Relaxed structures from a DFT study of SiH3 adsorbed on hydroxylated anatase TiO2(001), with 4.7 terminal OH per nm²

They can include metastable forms and reference structures, such as a clean host or a free molecule. Learned potentials proposed many of the starting structures, and made any amorphous part.

A slab (H15O78SiTi36, net moment 1 μB), relaxed in r2SCAN+rVV10 with the first 63 atoms held:
130
Lattice="11.3252 0 0 0 11.3252 0 0 0 29" pbc="T T F"
H 8.209 0.358 5
H 1.219 0.565 5.51
H 5.074 3.08 5.616
O 7.602 0.597 5.709
H 11.316 2.146 5.725
O 0.296 0.587 5.818
O 3.492 0.589 5.821
H 3.692 1.567 5.768
H 7.426 2.144 5.76
O 11.254 3.138 5.788
O 4.137 3.077 5.883
O 7.269 3.125 5.881
O 0.017 5.879 6.621
O 3.733 5.895 6.627
O 7.56 5.909 6.598
O 11.28 9.149 6.622
O 3.805 9.166 6.598
O 7.571 9.197 6.658
Ti 11.31 4.165 7.205
Ti 3.755 10.856 7.22
Ti 7.536 10.867 7.233
Ti 3.772 4.221 7.28
Ti 7.527 4.213 7.252
Ti 11.322 10.812 7.269
Ti -0.001 7.499 7.414
Ti 3.772 7.538 7.405
Ti 7.549 7.511 7.417
O 9.453 11.131 7.65
O 5.666 11.151 7.643
O 1.909 3.917 7.657
O 9.411 4.004 7.693
O 5.644 4.198 7.778
O 5.663 7.532 7.775
O 9.434 7.519 7.785
O 1.884 7.566 7.78
O 1.871 10.9 7.752
O 3.765 3.738 9.233
O 7.541 3.722 9.218
O 11.323 3.737 9.187
O 7.551 11.246 9.197
O 11.315 11.25 9.237
O 3.781 11.277 9.204
O 3.774 7.502 9.328
O 7.546 7.479 9.333
O 11.324 7.494 9.337
Ti 1.874 3.714 9.639
Ti 9.431 3.734 9.633
Ti 5.655 11.305 9.639
Ti 9.438 11.298 9.65
Ti 5.659 3.75 9.663
Ti 1.887 7.501 9.727
Ti 5.658 7.518 9.728
Ti 9.437 7.51 9.728
Ti 1.89 11.271 9.658
O 1.877 1.839 10.058
O 5.665 1.846 10.059
O 9.434 1.844 10.06
O 1.883 5.615 10.093
O 5.657 5.631 10.125
O 9.435 5.617 10.103
O 1.894 9.389 10.119
O 5.66 9.404 10.093
O 9.427 9.398 10.096
O 5.629 11.286 11.604
O 9.462 11.299 11.644
O 1.865 3.723 11.675
O 5.677 3.719 11.697
O 9.42 3.727 11.679
O 1.891 7.507 11.681
O 5.655 7.515 11.709
O 9.429 7.509 11.693
O 1.876 11.296 11.662
Ti 1.887 9.408 12.028
Ti 5.646 9.41 12.015
Ti 9.444 9.413 12.013
Ti 5.625 1.823 12.051
Ti 1.875 1.855 12.089
Ti 9.453 1.866 12.065
Ti 1.878 5.608 12.088
Ti 5.655 5.588 12.098
Ti 9.442 5.605 12.102
O 0 9.38 12.432
O 3.77 9.419 12.443
O 7.545 9.433 12.416
O 3.754 1.84 12.528
O 7.559 1.762 12.496
O 3.784 5.623 12.545
O 11.316 5.612 12.549
O 11.309 1.812 12.569
O 7.535 5.645 12.569
O 5.667 1.443 13.963
O 1.893 5.98 14.02
O 1.881 9.426 14.01
O 9.432 9.427 13.985
O 5.666 9.495 13.993
O 1.886 1.73 14.114
O 9.397 1.822 14.129
O 9.431 5.838 14.085
O 5.652 5.706 14.161
Ti 3.771 9.44 14.344
Ti 7.546 9.431 14.296
Ti 11.323 9.407 14.329
Ti 7.543 1.423 14.387
Ti 3.78 1.434 14.49
Ti 11.316 1.462 14.523
Ti 0.006 6.083 14.505
Ti 3.772 6.084 14.479
Ti 7.547 6.058 14.493
O 7.516 7.745 15.042
O 3.828 7.769 15.086
O 11.298 7.786 15.127
O 3.734 11.086 15.145
O 7.619 11.116 15.063
O 11.302 11.118 15.078
O 4.196 2.546 15.859
H 5.961 2.646 15.938
O 6.957 2.652 15.853
H 3.887 3.499 15.948
O 0.157 5.033 15.932
O 3.436 4.982 15.941
H 7.277 3.614 15.972
O 11.3 2.474 16.085
H 0.058 4.047 16.051
O 7.692 5.046 16.072
H 2.499 4.991 16.2
H 0.29 2.074 16.901
H 9.282 6.627 17.339
Si 8.416 5.442 17.516
H 9.204 4.273 17.971
H 7.351 5.733 18.505

A slab (H15O78SiTi36, net moment 1 μB), relaxed in r2SCAN+rVV10 with the first 63 atoms held:
130
Lattice="11.3252 0 0 0 11.3252 0 0 0 29" pbc="T T F"
H 8.209 0.358 5
H 1.219 0.565 5.51
H 5.074 3.08 5.616
O 7.602 0.597 5.709
H 11.316 2.146 5.725
O 0.296 0.587 5.818
O 3.492 0.589 5.821
H 3.692 1.567 5.768
H 7.426 2.144 5.76
O 11.254 3.138 5.788
O 4.137 3.077 5.883
O 7.269 3.125 5.881
O 0.017 5.879 6.621
O 3.733 5.895 6.627
O 7.56 5.909 6.598
O 11.28 9.149 6.622
O 3.805 9.166 6.598
O 7.571 9.197 6.658
Ti 11.31 4.165 7.205
Ti 3.755 10.856 7.22
Ti 7.536 10.867 7.233
Ti 3.772 4.221 7.28
Ti 7.527 4.213 7.252
Ti 11.322 10.812 7.269
Ti -0.001 7.499 7.414
Ti 3.772 7.538 7.405
Ti 7.549 7.511 7.417
O 9.453 11.131 7.65
O 5.666 11.151 7.643
O 1.909 3.917 7.657
O 9.411 4.004 7.693
O 5.644 4.198 7.778
O 5.663 7.532 7.775
O 9.434 7.519 7.785
O 1.884 7.566 7.78
O 1.871 10.9 7.752
O 3.765 3.738 9.233
O 7.541 3.722 9.218
O 11.323 3.737 9.187
O 7.551 11.246 9.197
O 11.315 11.25 9.237
O 3.781 11.277 9.204
O 3.774 7.502 9.328
O 7.546 7.479 9.333
O 11.324 7.494 9.337
Ti 1.874 3.714 9.639
Ti 9.431 3.734 9.633
Ti 5.655 11.305 9.639
Ti 9.438 11.298 9.65
Ti 5.659 3.75 9.663
Ti 1.887 7.501 9.727
Ti 5.658 7.518 9.728
Ti 9.437 7.51 9.728
Ti 1.89 11.271 9.658
O 1.877 1.839 10.058
O 5.665 1.846 10.059
O 9.434 1.844 10.06
O 1.883 5.615 10.093
O 5.657 5.631 10.125
O 9.435 5.617 10.103
O 1.894 9.389 10.119
O 5.66 9.404 10.093
O 9.427 9.398 10.096
O 5.628 11.286 11.604
O 9.463 11.299 11.644
O 1.865 3.724 11.675
O 5.678 3.719 11.697
O 9.421 3.727 11.679
O 1.891 7.508 11.682
O 5.655 7.516 11.709
O 9.429 7.509 11.693
O 1.876 11.296 11.662
Ti 1.887 9.408 12.027
Ti 5.646 9.41 12.015
Ti 9.444 9.413 12.013
Ti 5.626 1.823 12.05
Ti 1.876 1.855 12.089
Ti 9.453 1.866 12.066
Ti 1.878 5.608 12.088
Ti 5.654 5.588 12.098
Ti 9.442 5.605 12.102
O 0 9.38 12.432
O 3.769 9.418 12.443
O 7.545 9.433 12.415
O 3.755 1.841 12.528
O 7.559 1.761 12.494
O 3.784 5.624 12.545
O 11.31 1.813 12.571
O 7.535 5.645 12.569
O 11.316 5.612 12.55
O 5.668 1.438 13.961
O 1.893 5.975 14.021
O 1.881 9.431 14.01
O 9.432 9.425 13.985
O 5.666 9.495 13.993
O 1.888 1.733 14.114
O 9.397 1.816 14.127
O 9.43 5.839 14.086
O 5.651 5.707 14.161
Ti 3.771 9.442 14.344
Ti 7.546 9.429 14.296
Ti 11.323 9.408 14.328
Ti 7.544 1.419 14.386
Ti 3.782 1.436 14.489
Ti 11.319 1.463 14.526
Ti 0.006 6.082 14.506
Ti 3.772 6.085 14.479
Ti 7.546 6.056 14.494
O 7.515 7.743 15.043
O 3.826 7.77 15.085
O 11.299 7.786 15.125
O 3.734 11.088 15.145
O 7.62 11.113 15.065
O 11.297 11.12 15.079
O 4.21 2.549 15.856
H 5.961 2.641 15.935
O 6.959 2.645 15.853
H 3.9 3.501 15.948
O 0.156 5.034 15.934
O 3.441 4.983 15.942
H 7.278 3.607 15.973
O 11.301 2.476 16.086
H 0.056 4.05 16.06
O 7.689 5.044 16.073
H 2.504 4.984 16.2
H 0.136 2.049 16.933
H 9.298 6.62 17.323
Si 8.427 5.441 17.509
H 9.214 4.269 17.96
H 7.372 5.738 18.508

A slab (H15O78SiTi36, net moment 1 μB), relaxed in r2SCAN+rVV10 with the first 63 atoms held:
130
Lattice="11.3252 0 0 0 11.3252 0 0 0 29" pbc="T T F"
H 8.209 0.358 5
H 1.219 0.565 5.51
H 5.074 3.08 5.616
O 7.602 0.597 5.709
H 11.316 2.146 5.725
O 0.296 0.587 5.818
O 3.492 0.589 5.821
H 3.692 1.567 5.768
H 7.426 2.144 5.76
O 11.254 3.138 5.788
O 4.137 3.077 5.883
O 7.269 3.125 5.881
O 0.017 5.879 6.621
O 3.733 5.895 6.627
O 7.56 5.909 6.598
O 11.28 9.149 6.622
O 3.805 9.166 6.598
O 7.571 9.197 6.658
Ti 11.31 4.165 7.205
Ti 3.755 10.856 7.22
Ti 7.536 10.867 7.233
Ti 3.772 4.221 7.28
Ti 7.527 4.213 7.252
Ti 11.322 10.812 7.269
Ti -0.001 7.499 7.414
Ti 3.772 7.538 7.405
Ti 7.549 7.511 7.417
O 9.453 11.131 7.65
O 5.666 11.151 7.643
O 1.909 3.917 7.657
O 9.411 4.004 7.693
O 5.644 4.198 7.778
O 5.663 7.532 7.775
O 9.434 7.519 7.785
O 1.884 7.566 7.78
O 1.871 10.9 7.752
O 3.765 3.738 9.233
O 7.541 3.722 9.218
O 11.323 3.737 9.187
O 7.551 11.246 9.197
O 11.315 11.25 9.237
O 3.781 11.277 9.204
O 3.774 7.502 9.328
O 7.546 7.479 9.333
O 11.324 7.494 9.337
Ti 1.874 3.714 9.639
Ti 9.431 3.734 9.633
Ti 5.655 11.305 9.639
Ti 9.438 11.298 9.65
Ti 5.659 3.75 9.663
Ti 1.887 7.501 9.727
Ti 5.658 7.518 9.728
Ti 9.437 7.51 9.728
Ti 1.89 11.271 9.658
O 1.877 1.839 10.058
O 5.665 1.846 10.059
O 9.434 1.844 10.06
O 1.883 5.615 10.093
O 5.657 5.631 10.125
O 9.435 5.617 10.103
O 1.894 9.389 10.119
O 5.66 9.404 10.093
O 9.427 9.398 10.096
O 5.624 11.286 11.603
O 9.461 11.299 11.644
O 1.864 3.724 11.674
O 5.677 3.719 11.697
O 9.421 3.726 11.68
O 1.89 7.508 11.681
O 5.654 7.515 11.709
O 9.428 7.509 11.693
O 1.876 11.297 11.662
Ti 5.623 1.823 12.05
Ti 1.885 9.409 12.028
Ti 5.644 9.41 12.015
Ti 9.442 9.412 12.013
Ti 1.875 1.858 12.086
Ti 9.452 1.864 12.067
Ti 1.879 5.61 12.087
Ti 5.654 5.588 12.098
Ti 9.443 5.604 12.103
O 3.767 9.417 12.444
O 7.542 9.435 12.415
O 11.323 9.381 12.432
O 3.752 1.842 12.53
O 7.558 1.762 12.492
O 3.785 5.622 12.545
O 11.317 5.612 12.549
O 11.31 1.812 12.57
O 7.536 5.646 12.569
O 5.665 1.429 13.958
O 1.894 5.985 14.017
O 1.878 9.433 14.011
O 9.428 9.419 13.983
O 5.664 9.493 13.993
O 1.887 1.749 14.119
O 9.394 1.805 14.13
O 9.432 5.836 14.088
O 5.652 5.707 14.161
Ti 3.768 9.441 14.345
Ti 7.544 9.428 14.297
Ti 11.32 9.41 14.329
Ti 7.542 1.414 14.382
Ti 3.782 1.438 14.492
Ti 0.004 1.465 14.524
Ti 0.009 6.087 14.505
Ti 3.771 6.084 14.48
Ti 7.547 6.056 14.492
O 7.515 7.741 15.044
O 3.825 7.77 15.087
O 11.296 7.789 15.128
O 3.732 11.09 15.143
O 7.618 11.109 15.069
O 11.277 11.121 15.075
O 6.955 2.643 15.846
O 4.228 2.552 15.852
H 5.955 2.636 15.929
O 0.175 5.039 15.932
O 3.438 4.981 15.939
H 3.904 3.499 15.951
H 7.269 3.608 15.959
H 0.08 4.052 16.045
O 11.314 2.486 16.08
O 7.689 5.035 16.069
H 2.504 4.986 16.207
H 10.897 2.14 16.875
H 9.291 6.59 17.355
Si 8.437 5.394 17.508
H 9.246 4.216 17.908
H 7.392 5.635 18.532

A slab (H15O78SiTi36, net moment 1 μB), relaxed in r2SCAN+rVV10 with the first 63 atoms held:
130
Lattice="11.3252 0 0 0 11.3252 0 0 0 29" pbc="T T F"
H 8.209 0.358 5
H 1.219 0.565 5.51
H 5.074 3.08 5.616
O 7.602 0.597 5.709
H 11.316 2.146 5.725
O 0.296 0.587 5.818
O 3.492 0.589 5.821
H 3.692 1.567 5.768
H 7.426 2.144 5.76
O 11.254 3.138 5.788
O 4.137 3.077 5.883
O 7.269 3.125 5.881
O 0.017 5.879 6.621
O 3.733 5.895 6.627
O 7.56 5.909 6.598
O 11.28 9.149 6.622
O 3.805 9.166 6.598
O 7.571 9.197 6.658
Ti 11.31 4.165 7.205
Ti 3.755 10.856 7.22
Ti 7.536 10.867 7.233
Ti 3.772 4.221 7.28
Ti 7.527 4.213 7.252
Ti 11.322 10.812 7.269
Ti -0.001 7.499 7.414
Ti 3.772 7.538 7.405
Ti 7.549 7.511 7.417
O 9.453 11.131 7.65
O 5.666 11.151 7.643
O 1.909 3.917 7.657
O 9.411 4.004 7.693
O 5.644 4.198 7.778
O 5.663 7.532 7.775
O 9.434 7.519 7.785
O 1.884 7.566 7.78
O 1.871 10.9 7.752
O 3.765 3.738 9.233
O 7.541 3.722 9.218
O 11.323 3.737 9.187
O 7.551 11.246 9.197
O 11.315 11.25 9.237
O 3.781 11.277 9.204
O 3.774 7.502 9.328
O 7.546 7.479 9.333
O 11.324 7.494 9.337
Ti 1.874 3.714 9.639
Ti 9.431 3.734 9.633
Ti 5.655 11.305 9.639
Ti 9.438 11.298 9.65
Ti 5.659 3.75 9.663
Ti 1.887 7.501 9.727
Ti 5.658 7.518 9.728
Ti 9.437 7.51 9.728
Ti 1.89 11.271 9.658
O 1.877 1.839 10.058
O 5.665 1.846 10.059
O 9.434 1.844 10.06
O 1.883 5.615 10.093
O 5.657 5.631 10.125
O 9.435 5.617 10.103
O 1.894 9.389 10.119
O 5.66 9.404 10.093
O 9.427 9.398 10.096
O 5.629 11.286 11.604
O 9.463 11.299 11.644
O 1.865 3.724 11.675
O 5.678 3.719 11.697
O 9.421 3.727 11.679
O 1.891 7.508 11.681
O 5.656 7.516 11.709
O 9.43 7.509 11.693
O 1.877 11.296 11.661
Ti 1.888 9.408 12.027
Ti 5.647 9.41 12.015
Ti 9.445 9.413 12.013
Ti 5.626 1.823 12.05
Ti 1.876 1.855 12.089
Ti 9.453 1.866 12.065
Ti 1.879 5.608 12.088
Ti 5.655 5.588 12.098
Ti 9.442 5.605 12.102
O 0 9.381 12.432
O 3.77 9.419 12.443
O 7.546 9.433 12.416
O 3.755 1.841 12.528
O 7.56 1.762 12.495
O 3.785 5.623 12.545
O 11.31 1.812 12.569
O 7.536 5.645 12.569
O 11.316 5.612 12.55
O 5.667 1.439 13.962
O 1.893 5.978 14.02
O 1.882 9.427 14.01
O 9.433 9.427 13.985
O 5.667 9.495 13.993
O 1.888 1.729 14.113
O 9.398 1.82 14.129
O 9.431 5.838 14.086
O 5.652 5.706 14.161
Ti 3.772 9.441 14.344
Ti 7.547 9.431 14.297
Ti 11.324 9.408 14.329
Ti 7.544 1.422 14.387
Ti 3.781 1.435 14.489
Ti 11.317 1.462 14.524
Ti 0.007 6.083 14.505
Ti 3.772 6.084 14.48
Ti 7.547 6.057 14.494
O 7.516 7.744 15.043
O 3.828 7.769 15.086
O 11.299 7.786 15.127
O 3.734 11.087 15.145
O 7.62 11.115 15.064
O 11.301 11.119 15.078
O 6.956 2.651 15.849
O 4.201 2.549 15.856
H 5.96 2.646 15.933
H 3.891 3.5 15.947
O 0.16 5.035 15.934
O 3.438 4.984 15.943
H 7.277 3.614 15.969
O 11.306 2.477 16.084
H 0.063 4.05 16.055
O 7.69 5.045 16.073
H 2.502 4.994 16.204
H 0.255 2.07 16.912
H 9.279 6.621 17.347
Si 8.417 5.432 17.517
H 9.208 4.261 17.962
H 7.353 5.713 18.512

A slab (H15O78SiTi36, net moment 1 μB), relaxed in r2SCAN+rVV10 with the first 63 atoms held:
130
Lattice="11.3252 0 0 0 11.3252 0 0 0 29" pbc="T T F"
H 8.209 0.358 5
H 1.219 0.565 5.51
H 5.074 3.08 5.616
O 7.602 0.597 5.709
H 11.316 2.146 5.725
O 0.296 0.587 5.818
O 3.492 0.589 5.821
H 3.692 1.567 5.768
H 7.426 2.144 5.76
O 11.254 3.138 5.788
O 4.137 3.077 5.883
O 7.269 3.125 5.881
O 0.017 5.879 6.621
O 3.733 5.895 6.627
O 7.56 5.909 6.598
O 11.28 9.149 6.622
O 3.805 9.166 6.598
O 7.571 9.197 6.658
Ti 11.31 4.165 7.205
Ti 3.755 10.856 7.22
Ti 7.536 10.867 7.233
Ti 3.772 4.221 7.28
Ti 7.527 4.213 7.252
Ti 11.322 10.812 7.269
Ti -0.001 7.499 7.414
Ti 3.772 7.538 7.405
Ti 7.549 7.511 7.417
O 9.453 11.131 7.65
O 5.666 11.151 7.643
O 1.909 3.917 7.657
O 9.411 4.004 7.693
O 5.644 4.198 7.778
O 5.663 7.532 7.775
O 9.434 7.519 7.785
O 1.884 7.566 7.78
O 1.871 10.9 7.752
O 3.765 3.738 9.233
O 7.541 3.722 9.218
O 11.323 3.737 9.187
O 7.551 11.246 9.197
O 11.315 11.25 9.237
O 3.781 11.277 9.204
O 3.774 7.502 9.328
O 7.546 7.479 9.333
O 11.324 7.494 9.337
Ti 1.874 3.714 9.639
Ti 9.431 3.734 9.633
Ti 5.655 11.305 9.639
Ti 9.438 11.298 9.65
Ti 5.659 3.75 9.663
Ti 1.887 7.501 9.727
Ti 5.658 7.518 9.728
Ti 9.437 7.51 9.728
Ti 1.89 11.271 9.658
O 1.877 1.839 10.058
O 5.665 1.846 10.059
O 9.434 1.844 10.06
O 1.883 5.615 10.093
O 5.657 5.631 10.125
O 9.435 5.617 10.103
O 1.894 9.389 10.119
O 5.66 9.404 10.093
O 9.427 9.398 10.096
O 5.652 11.288 11.598
O 9.436 11.304 11.645
O 1.863 3.729 11.671
O 5.673 3.731 11.695
O 9.44 3.735 11.681
O 1.902 7.5 11.698
O 5.647 7.518 11.705
O 9.416 7.511 11.695
O 1.896 11.294 11.654
Ti 1.894 9.412 12.024
Ti 5.65 9.417 12.016
Ti 9.425 9.418 12.011
Ti 5.656 1.827 12.061
Ti 1.898 1.851 12.08
Ti 9.446 1.863 12.085
Ti 1.889 5.599 12.085
Ti 5.646 5.594 12.091
Ti 9.422 5.603 12.095
O 3.773 9.447 12.439
O 11.32 9.422 12.41
O 7.539 9.462 12.424
O -0.001 1.819 12.543
O 7.565 1.844 12.529
O 3.778 1.865 12.519
O 11.317 5.678 12.544
O 3.772 5.643 12.566
O 7.528 5.681 12.565
O 5.669 1.335 13.943
O 1.877 9.379 13.994
O 5.657 9.417 14
O 9.432 9.364 13.981
O 1.905 1.637 14.058
O 9.438 1.707 14.125
O 1.869 5.725 14.11
O 9.426 5.713 14.105
O 5.652 5.675 14.162
Ti 3.77 9.4 14.34
Ti 7.542 9.426 14.316
Ti 11.318 9.389 14.293
Ti 0.028 1.4 14.478
Ti 3.801 1.373 14.472
Ti 7.541 1.413 14.451
Ti 0.017 6.036 14.469
Ti 3.775 6.015 14.522
Ti 7.511 6.045 14.495
O 0.008 7.703 15.041
O 7.519 7.716 15.033
O 3.76 7.694 15.07
O 3.727 11.016 15.147
O 7.609 11.061 15.113
O 11.293 11.051 15.069
O 4.125 2.477 15.834
O 7.021 2.601 15.781
H 9.426 3.633 15.919
O 0.235 2.434 16.013
H 6.056 2.536 15.956
H 3.909 3.446 15.976
H 0.228 4.023 16.024
H 7.333 4.078 16.041
O 3.66 4.976 16.064
O 7.652 5.038 16.139
O 11.274 4.987 16.086
Si 9.435 4.927 16.645
H 9.489 6.406 16.603
H 10.933 2.232 16.72
H 2.921 5.15 16.66
H 9.476 4.565 18.088
